Relaxed crystal structures

SnGeO3 (R-3), relaxed in r2SCAN:
{"group": "R-3", "cell": {"a": 5.228, "c": 20.394}, "sites": [["Ge", "6c", 0, 0, 0.1008], ["Sn", "6c", 0, 0, 0.333], ["O", "18f", 0.3316, -0.0008, 0.0545]]}

Mg7Ge9O24 (P2), relaxed in r2SCAN:
{"group": "P2", "cell": {"a": 5.249, "b": 8.967, "c": 9.768, "beta": 102.62}, "sites": [["Mg", "1a", 0, 0, 0], ["Mg", "1a", 0, 0.3611, 0], ["Mg", "1b", 0, 0.5074, 0.5], ["Mg", "1b", 0, 0.8652, 0.5], ["Mg", "1c", 0.5, 0.1855, 0], ["Mg", "1c", 0.5, 0.8263, 0], ["Mg", "1d", 0.5, 0.6932, 0.5], ["Ge", "1d", 0.5, 0.3281, 0.5], ["Ge", "2e", 0.0206, 0.1887, 0.708], ["Ge", "2e", 0.0363, 0.6891, 0.2016], ["Ge", "2e", 0.4632, 0.5004, 0.7996], ["Ge", "2e", 0.478, 0.9965, 0.2955], ["O", "2e", 0.1039, 0.3531, 0.3701], ["O", "2e", 0.1122, 0.1849, 0.8903], ["O", "2e", 0.1176, 0.6871, 0.3846], ["O", "2e", 0.1306, 0.8386, 0.8823], ["O", "2e", 0.1664, 0.5291, 0.8605], ["O", "2e", 0.1847, 0.0322, 0.3574], ["O", "2e", 0.3077, 0.1479, 0.6499], ["O", "2e", 0.3365, 0.6615, 0.1419], ["O", "2e", 0.3644, 0.8453, 0.6178], ["O", "2e", 0.3716, 0.3493, 0.1189], ["O", "2e", 0.3837, 0.0002, 0.1129], ["O", "2e", 0.3869, 0.5073, 0.614]]}

Mg7Ge9O24 (R3), relaxed in r2SCAN:
{"group": "R3", "cell": {"a": 9.94, "c": 13.959}, "sites": [["Ge", "3a", 0, 0, 0.365], ["Mg", "9b", 0.5002, 0, 0.3572], ["Mg", "3a", 0, 0, 0.6391], ["Mg", "9b", 0.4997, -0.0009, 0.6379], ["Ge", "3a", 0, 0, 0.1484], ["Ge", "9b", 0.5021, 0.0036, 0.1537], ["Ge", "3a", 0, 0, 0.8429], ["Ge", "9b", 0.4994, -0.0013, 0.8424], ["O", "9b", 0.8396, 0.9932, 0.2325], ["O", "9b", 0.3407, 0.9868, 0.2426], ["O", "9b", 0.8418, 0.4866, 0.2411], ["O", "9b", 0.3421, 0.4884, 0.2394], ["O", "9b", 0.1561, 0.011, 0.755], ["O", "9b", 0.6612, 0.0182, 0.7515], ["O", "9b", 0.1585, 0.5138, 0.7511], ["O", "9b", 0.6585, 0.5241, 0.7557]]}

Ca15Ge9O32 (P1), relaxed in r2SCAN:
{"group": "P1", "cell": {"a": 10.509, "b": 11.418, "c": 6.756, "alpha": 90.04, "beta": 89.96, "gamma": 90.02}, "sites": [["Ge", "1a", 0.037, 0.995, 0.004], ["Ca", "1a", 0.5208, 0.0009, -0.0078], ["Ca", "1a", 0.0061, 0.0023, 0.4986], ["Ca", "1a", 0.5149, -0.0026, 0.4933], ["Ca", "1a", 0.2624, 0.4987, -0.0019], ["Ca", "1a", 0.7626, 0.5023, -0.0041], ["Ca", "1a", 0.2616, 0.4988, 0.4993], ["Ca", "1a", 0.7628, 0.4988, 0.4977], ["Ca", "1a", 0.5102, 0.2799, 0.2479], ["Ca", "1a", 1.005, 0.2793, 0.2475], ["Ca", "1a", 0.268, 0.7746, 0.248], ["Ca", "1a", 0.7678, 0.7793, 0.2427], ["Ca", "1a", 0.0129, 0.7191, 0.7485], ["Ca", "1a", 0.5172, 0.7193, 0.7494], ["Ca", "1a", 0.261, 0.2196, 0.7397], ["Ca", "1a", 0.76, 0.2179, 0.7488], ["Ge", "1a", 0.2318, 0.0928, 0.2456], ["Ge", "1a", 0.7285, 0.0994, 0.2528], ["Ge", "1a", 0.0476, 0.5946, 0.248], ["Ge", "1a", 0.547, 0.5944, 0.2499], ["Ge", "1a", 0.3009, 0.9067, 0.7531], ["Ge", "1a", 0.7966, 0.8985, 0.7428], ["Ge", "1a", 0.4774, 0.4031, 0.7482], ["Ge", "1a", 0.978, 0.4024, 0.7482], ["O", "1a", 0.3961, 0.0921, 0.241], ["O", "1a", 0.8925, 0.1059, 0.2705], ["O", "1a", 0.3806, 0.5906, 0.2501], ["O", "1a", 0.8818, 0.5906, 0.2484], ["O", "1a", 0.1328, 0.9165, 0.7657], ["O", "1a", 0.6291, 0.904, 0.7388], ["O", "1a", 0.1444, 0.403, 0.7493], ["O", "1a", 0.6433, 0.4067, 0.7485], ["O", "1a", 0.1189, 0.4524, 0.2478], ["O", "1a", 0.6193, 0.4531, 0.2479], ["O", "1a", 0.1583, 0.9511, 0.2404], ["O", "1a", 0.6608, 0.9557, 0.2452], ["O", "1a", 0.4059, 0.5449, 0.7489], ["O", "1a", 0.9082, 0.5443, 0.7459], ["O", "1a", 0.3727, 0.0475, 0.7456], ["O", "1a", 0.861, 0.0419, 0.7419], ["O", "1a", 0.15, 0.1426, 0.0267], ["O", "1a", 0.6555, 0.1657, 0.0442], ["O", "1a", 0.1574, 0.1638, 0.4439], ["O", "1a", 0.6478, 0.1639, 0.457], ["O", "1a", 0.1217, 0.662, 0.0413], ["O", "1a", 0.6174, 0.662, 0.0426], ["O", "1a", 0.1215, 0.6621, 0.4545], ["O", "1a", 0.6203, 0.6623, 0.4558], ["O", "1a", 0.3654, 0.8368, 0.543], ["O", "1a", 0.8748, 0.837, 0.5319], ["O", "1a", 0.373, 0.8386, 0.9583], ["O", "1a", 0.8545, 0.8112, 0.9352], ["O", "1a", 0.4035, 0.3363, 0.5408], ["O", "1a", 0.9048, 0.3352, 0.5418], ["O", "1a", 0.4023, 0.3344, 0.9533], ["O", "1a", 0.9042, 0.3368, 0.9553]]}

Mg7Ge9O24 (P1), relaxed in r2SCAN:
{"group": "P1", "cell": {"a": 9.944, "b": 8.979, "c": 5.417, "alpha": 91.26, "beta": 107.85, "gamma": 89.63}, "sites": [["Ge", "1a", 0.258, 0.008, 0.225], ["Mg", "1a", 0.7445, 0.515, 0.2595], ["Mg", "1a", 0.7615, 0.9997, 0.7559], ["Mg", "1a", 0.2537, 0.4843, 0.6813], ["Mg", "1a", 0.2534, 0.6495, 0.1941], ["Mg", "1a", 0.7506, 0.1642, 0.2498], ["Mg", "1a", 0.7523, 0.3499, 0.7499], ["Mg", "1a", 0.2534, 0.8388, 0.7043], ["Ge", "1a", 0.0405, 0.3554, 0.232], ["Ge", "1a", 0.9604, 0.8517, 0.1859], ["Ge", "1a", 0.9602, 0.6631, 0.6791], ["Ge", "1a", 0.046, 0.1617, 0.7273], ["Ge", "1a", 0.5569, 0.8438, 0.209], ["Ge", "1a", 0.4496, 0.3423, 0.2313], ["Ge", "1a", 0.4583, 0.1595, 0.7328], ["Ge", "1a", 0.5547, 0.6622, 0.7036], ["O", "1a", 0.8577, 0.3483, 0.1413], ["O", "1a", 0.1466, 0.8365, 0.2972], ["O", "1a", 0.1432, 0.6619, 0.8023], ["O", "1a", 0.8618, 0.1689, 0.6353], ["O", "1a", 0.1228, 0.5255, 0.3151], ["O", "1a", 0.8863, 0.0256, 0.1437], ["O", "1a", 0.8742, 0.4957, 0.635], ["O", "1a", 0.1083, 0.9821, 0.7523], ["O", "1a", 0.122, 0.2718, 0.5368], ["O", "1a", 0.8869, 0.7941, 0.8525], ["O", "1a", 0.8869, 0.7239, 0.3511], ["O", "1a", 0.1124, 0.2732, 0.0086], ["O", "1a", 0.3687, 0.8425, 0.1066], ["O", "1a", 0.6338, 0.3447, 0.3517], ["O", "1a", 0.6415, 0.1636, 0.8488], ["O", "1a", 0.3702, 0.6591, 0.5933], ["O", "1a", 0.6425, 0.9963, 0.3773], ["O", "1a", 0.3639, 0.4937, 0.0663], ["O", "1a", 0.3805, -0.0088, 0.5952], ["O", "1a", 0.6399, 0.5131, 0.8744], ["O", "1a", 0.6103, 0.6865, 0.4178], ["O", "1a", 0.3998, 0.1915, 0.0045], ["O", "1a", 0.395, 0.3099, 0.5135], ["O", "1a", 0.6102, 0.8189, 0.9243]]}

Mg7Ge9O24 (P2), relaxed in r2SCAN:
{"group": "P2", "cell": {"a": 5.187, "b": 9.068, "c": 9.68, "beta": 100.48}, "sites": [["Mg", "1a", 0, 0, 0], ["Mg", "1a", 0, 0.3616, 0], ["Mg", "1b", 0, 0.4978, 0.5], ["Mg", "1b", 0, 0.8714, 0.5], ["Mg", "1c", 0.5, 0.1859, 0], ["Mg", "1c", 0.5, 0.8223, 0], ["Mg", "1d", 0.5, 0.3231, 0.5], ["Ge", "1d", 0.5, 0.7024, 0.5], ["Ge", "2e", 0.032, 0.6861, 0.195], ["Ge", "2e", 0.044, 0.192, 0.7004], ["Ge", "2e", 0.4521, 0.0069, 0.2976], ["Ge", "2e", 0.46, 0.492, 0.8038], ["O", "2e", 0.0827, 0.6913, 0.3779], ["O", "2e", 0.1204, 0.1832, 0.8834], ["O", "2e", 0.1342, 0.8342, 0.8878], ["O", "2e", 0.1358, 0.3345, 0.3818], ["O", "2e", 0.1465, 0.0274, 0.3587], ["O", "2e", 0.1563, 0.5246, 0.8687], ["O", "2e", 0.3496, 0.163, 0.6395], ["O", "2e", 0.3512, 0.6597, 0.1469], ["O", "2e", 0.3611, 0.475, 0.6253], ["O", "2e", 0.3638, 0.3483, 0.1123], ["O", "2e", 0.3725, 0.8623, 0.6144], ["O", "2e", 0.38, 0.003, 0.1152]]}
